Relaxed structures from a DFT study of Cl at the coincidence interface of Ir(111) with N-terminated wurtzite AlN(000-1)

They can include metastable forms and reference structures, such as a clean host or a free molecule. Learned potentials proposed many of the starting structures, and made any amorphous part.

A slab (Al36ClIr69N36, net moment 4.9 μB), relaxed in r2SCAN with the first 30 atoms held:
142
Lattice="8.1561 4.7089 0 -8.1561 4.7089 0 0 0 34.36" pbc="T T F"
N -0.908 1.564 13.789
N -3.626 3.134 13.798
N 1.811 3.134 13.798
N -3.626 6.273 13.789
N 1.811 6.273 13.789
N -0.908 7.843 13.798
N -6.345 4.703 13.885
N -0.908 4.703 13.885
N 4.53 4.703 13.885
Al -2.703 1.592 14.441
Al 2.735 1.592 14.441
Al 0.014 3.104 14.441
Al -2.753 4.704 14.441
Al 2.684 4.704 14.441
Al 8.121 4.704 14.441
Al 0.016 6.301 14.441
Al -2.704 7.813 14.441
Al 2.733 7.813 14.441
Ir -2.273 2.333 16.893
Ir 3.165 2.333 16.893
Ir 0.44 2.362 16.893
Ir -6.345 4.703 16.882
Ir -3.609 4.707 16.893
Ir -0.908 4.703 16.882
Ir 1.828 4.707 16.893
Ir 4.53 4.703 16.882
Ir 7.265 4.707 16.893
Ir 0.446 7.042 16.893
Ir -2.278 7.071 16.893
Ir 3.159 7.071 16.893
Cl 2.718 1.572 4.68
N -2.723 4.703 6.515
N 2.711 4.706 6.515
N -5.442 6.274 6.472
N -0.007 9.411 6.516
N -0.003 3.129 6.632
N 5.429 3.134 6.631
N -0.004 6.274 6.638
N 5.433 6.274 6.634
N 2.717 7.845 6.632
Al -0.878 1.501 6.966
Al -3.591 3.195 6.965
Al 1.84 3.202 6.966
Al -6.424 4.697 6.96
Al -0.981 4.702 6.961
Al 4.454 4.706 6.957
Al -3.587 6.211 6.967
Al 1.844 6.214 6.97
Al -0.878 7.904 6.969
N -0.917 1.579 8.91
N -3.638 3.119 8.909
N 1.807 3.11 8.895
N -6.324 4.713 8.884
N -0.89 4.702 8.899
N 4.546 4.702 8.897
N -3.648 6.287 8.896
N 1.801 6.29 8.913
N -0.919 7.827 8.911
Al -2.719 4.705 9.402
Al 2.719 4.7 9.402
Al 0.004 9.412 9.403
Al -5.443 3.142 9.451
Al -0.001 3.136 9.45
Al 5.429 3.135 9.45
Al -5.443 6.269 9.47
Al -0.005 6.269 9.454
Al 5.432 6.269 9.451
N -2.713 4.704 11.336
N 2.724 4.701 11.337
N 0.007 9.411 11.337
N -5.444 3.144 11.361
N -0.004 3.141 11.361
N 5.43 3.14 11.361
N -5.445 6.266 11.369
N -0.008 6.266 11.364
N 5.43 6.266 11.362
Al -0.906 1.561 11.892
Al -3.626 3.137 11.897
Al 1.811 3.138 11.902
Al -6.35 4.702 11.931
Al -0.912 4.703 11.925
Al 4.525 4.703 11.925
Al -3.624 6.27 11.896
Al 1.812 6.271 11.892
Al -0.908 7.845 11.897
Ir -0.91 1.563 19.11
Ir 1.82 1.558 19.092
Ir -4.997 3.912 19.091
Ir -2.269 3.93 19.093
Ir 0.44 3.912 19.091
Ir 3.168 3.93 19.093
Ir 5.877 3.912 19.091
Ir -3.628 6.272 19.11
Ir -0.898 6.267 19.093
Ir 1.809 6.272 19.11
Ir 4.539 6.267 19.093
Ir 0.45 8.639 19.093
Ir 0.455 0.785 21.32
Ir -3.627 3.134 21.294
Ir -0.915 3.139 21.311
Ir 1.81 3.134 21.294
Ir 4.522 3.139 21.311
Ir -4.988 5.48 21.31
Ir -2.264 5.494 21.32
Ir 0.45 5.48 21.31
Ir 3.174 5.494 21.32
Ir 5.887 5.48 21.31
Ir -0.909 7.843 21.294
Ir 1.804 7.848 21.311
Ir -2.268 2.353 23.531
Ir 0.455 2.353 23.541
Ir 3.169 2.353 23.531
Ir -6.343 4.703 23.516
Ir -3.63 4.701 23.541
Ir -0.906 4.703 23.516
Ir 1.808 4.702 23.541
Ir 4.532 4.703 23.516
Ir 7.245 4.702 23.541
Ir -2.264 7.062 23.541
Ir 0.451 7.062 23.531
Ir 3.174 7.062 23.541
Ir -0.896 1.562 25.747
Ir -2.29 3.899 25.749
Ir 3.148 3.899 25.749
Ir -3.614 6.271 25.747
Ir 1.823 6.271 25.747
Ir 0.429 8.608 25.748
Ir 1.819 1.592 25.752
Ir -4.963 3.908 25.774
Ir 0.474 3.908 25.774
Ir 5.911 3.908 25.774
Ir -0.899 6.301 25.752
Ir 4.538 6.301 25.752
Ir 0.526 0.727 27.828
Ir -2.191 5.435 27.828
Ir 3.244 5.433 27.828
Ir -1.001 3.126 27.858
Ir 4.438 3.126 27.858
Ir -5.006 5.584 27.863
Ir 0.432 5.585 27.863
Ir 5.868 5.584 27.863
Ir 1.718 7.837 27.857

A slab (Al36ClIr69N36, net moment 6.9 μB), relaxed in r2SCAN with the first 30 atoms held:
142
Lattice="8.1561 4.7089 0 -8.1561 4.7089 0 0 0 34.36" pbc="T T F"
N -0.908 1.564 13.789
N -3.626 3.134 13.798
N 1.811 3.134 13.798
N -3.626 6.273 13.789
N 1.811 6.273 13.789
N -0.908 7.843 13.798
N -6.345 4.703 13.885
N -0.908 4.703 13.885
N 4.53 4.703 13.885
Al -2.703 1.592 14.441
Al 2.735 1.592 14.441
Al 0.014 3.104 14.441
Al -2.753 4.704 14.441
Al 2.684 4.704 14.441
Al 8.121 4.704 14.441
Al 0.016 6.301 14.441
Al -2.704 7.813 14.441
Al 2.733 7.813 14.441
Ir -2.273 2.333 16.893
Ir 3.165 2.333 16.893
Ir 0.44 2.362 16.893
Ir -6.345 4.703 16.882
Ir -3.609 4.707 16.893
Ir -0.908 4.703 16.882
Ir 1.828 4.707 16.893
Ir 4.53 4.703 16.882
Ir 7.265 4.707 16.893
Ir 0.446 7.042 16.893
Ir -2.278 7.071 16.893
Ir 3.159 7.071 16.893
Cl -0.922 4.678 3.873
Al -0.908 4.702 6.017
N -0.007 3.145 6.549
N -2.708 4.705 6.549
N -5.44 6.27 6.532
N 5.437 6.273 6.534
N 2.717 4.695 6.637
N -0.018 6.244 6.559
N -2.728 7.838 6.637
N 2.715 7.833 6.641
N -0.008 9.406 6.641
Al -0.969 1.585 6.966
Al -3.578 3.09 6.965
Al 1.825 3.076 6.963
Al -6.314 4.756 6.964
Al 4.563 4.761 6.963
Al -3.683 6.256 6.964
Al 1.775 6.255 7.009
Al -0.905 7.803 7.008
N -0.89 1.561 8.907
N -3.638 3.148 8.906
N 1.808 3.146 8.904
N -6.354 4.687 8.902
N 4.521 4.688 8.903
N -3.614 6.276 8.905
N 1.818 6.274 8.921
N -0.91 7.849 8.919
N -0.908 4.703 9.008
Al 0.001 3.139 9.428
Al -2.716 4.707 9.428
Al -5.44 6.272 9.403
Al -0.007 6.264 9.433
Al 5.435 6.273 9.403
Al -5.437 3.142 9.456
Al -8.151 4.708 9.456
Al 2.72 4.695 9.456
Al -2.728 7.842 9.455
N -5.444 6.266 11.339
N 5.431 6.266 11.339
N -0.002 3.137 11.36
N 5.433 3.142 11.364
N -2.717 4.703 11.36
N 2.726 4.704 11.364
N -0.002 6.274 11.36
N 2.714 7.85 11.364
N 0.007 9.412 11.364
Al -0.91 1.566 11.89
Al -3.624 3.132 11.895
Al 1.811 3.13 11.896
Al -6.343 4.707 11.925
Al -0.908 4.703 11.908
Al 4.532 4.707 11.924
Al -3.63 6.272 11.89
Al 1.811 6.274 11.898
Al -0.907 7.844 11.903
Ir -0.91 1.563 19.11
Ir 1.82 1.558 19.093
Ir -4.997 3.912 19.091
Ir -2.269 3.93 19.093
Ir 0.44 3.912 19.091
Ir 3.168 3.93 19.093
Ir 5.877 3.912 19.091
Ir -3.628 6.272 19.11
Ir -0.898 6.267 19.093
Ir 1.809 6.272 19.11
Ir 4.539 6.267 19.093
Ir 0.45 8.639 19.093
Ir 0.455 0.785 21.32
Ir -3.628 3.134 21.294
Ir -0.915 3.139 21.311
Ir 1.81 3.134 21.294
Ir 4.522 3.139 21.311
Ir -4.988 5.48 21.31
Ir -2.264 5.494 21.32
Ir 0.45 5.48 21.31
Ir 3.174 5.494 21.32
Ir 5.887 5.479 21.31
Ir -0.909 7.843 21.294
Ir 1.803 7.848 21.311
Ir -2.268 2.353 23.531
Ir 0.455 2.353 23.541
Ir 3.169 2.353 23.531
Ir -6.343 4.703 23.516
Ir -3.63 4.701 23.541
Ir -0.906 4.703 23.516
Ir 1.807 4.702 23.541
Ir 4.532 4.703 23.516
Ir 7.245 4.702 23.541
Ir -2.264 7.062 23.541
Ir 0.45 7.062 23.531
Ir 3.173 7.062 23.541
Ir -0.896 1.562 25.747
Ir -2.29 3.899 25.749
Ir 3.147 3.899 25.749
Ir -3.615 6.271 25.747
Ir 1.822 6.271 25.747
Ir 0.429 8.608 25.748
Ir 1.819 1.592 25.751
Ir -4.964 3.908 25.774
Ir 0.473 3.908 25.774
Ir 5.911 3.908 25.774
Ir -0.9 6.301 25.752
Ir 4.538 6.301 25.752
Ir 0.527 0.727 27.828
Ir -2.192 5.435 27.828
Ir 3.245 5.436 27.828
Ir -1 3.126 27.858
Ir 4.437 3.126 27.858
Ir -5.007 5.585 27.863
Ir 0.43 5.584 27.863
Ir 5.867 5.584 27.863
Ir 1.718 7.835 27.858
